Relaxed crystal structures

LaNi2Si2N (I4/mmm), relaxed in r2SCAN:
{"group": "I4/mmm", "cell": {"a": 3.833, "c": 11.746}, "sites": [["La", "2a", 0, 0, 0], ["Ni", "4d", 0, 0.5, 0.25], ["Si", "4e", 0, 0, 0.3517], ["N", "2b", 0, 0, 0.5]]}

TaNi2Si2 (I4/mmm), relaxed in r2SCAN:
{"group": "I4/mmm", "cell": {"a": 3.572, "c": 9.913}, "sites": [["Ta", "2a", 0, 0, 0], ["Ni", "4d", 0, 0.5, 0.25], ["Si", "4e", 0, 0, 0.3845]]}

Ni2Si (I4/mmm), relaxed in r2SCAN:
{"group": "I4/mmm", "cell": {"a": 3.648, "c": 5.476}, "sites": [["Si", "2a", 0, 0, 0], ["Ni", "4d", 0, 0.5, 0.25]]}

Hf2Ni7Si5 (I4/mmm), relaxed in r2SCAN:
{"group": "I4/mmm", "cell": {"a": 3.702, "c": 25.574}, "sites": [["Si", "2a", 0, 0, 0], ["Ni", "2b", 0, 0, 0.5], ["Ni", "8g", 0, 0.5, 0.0618], ["Si", "4e", 0, 0, 0.3895], ["Hf", "4e", 0, 0, 0.157], ["Si", "4e", 0, 0, 0.2996], ["Ni", "4d", 0, 0.5, 0.25]]}

NbNi4Be2Si2 (I4/mmm), relaxed in r2SCAN:
{"group": "I4/mmm", "cell": {"a": 3.581, "c": 15.373}, "sites": [["Nb", "2a", 0, 0, 0], ["Si", "4e", 0, 0, 0.4255], ["Ni", "8g", 0, 0.5, 0.1619], ["Be", "4e", 0, 0, 0.2475]]}

Nb2Ni7Si5 (I4/mmm), relaxed in r2SCAN:
{"group": "I4/mmm", "cell": {"a": 3.552, "c": 26.828}, "sites": [["Si", "2a", 0, 0, 0], ["Ni", "2b", 0, 0, 0.5], ["Ni", "8g", 0, 0.5, 0.0633], ["Si", "4e", 0, 0, 0.3868], ["Nb", "4e", 0, 0, 0.1575], ["Si", "4e", 0, 0, 0.3005], ["Ni", "4d", 0, 0.5, 0.25]]}

Hf2Ni7Si5 (I4/mmm), relaxed in r2SCAN:
{"group": "I4/mmm", "cell": {"a": 3.639, "c": 26.38}, "sites": [["Ni", "2a", 0, 0, 0], ["Si", "2b", 0, 0, 0.5], ["Ni", "8g", 0, 0.5, 0.0631], ["Si", "4e", 0, 0, 0.3864], ["Hf", "4e", 0, 0, 0.1543], ["Si", "4e", 0, 0, 0.2996], ["Ni", "4d", 0, 0.5, 0.25]]}
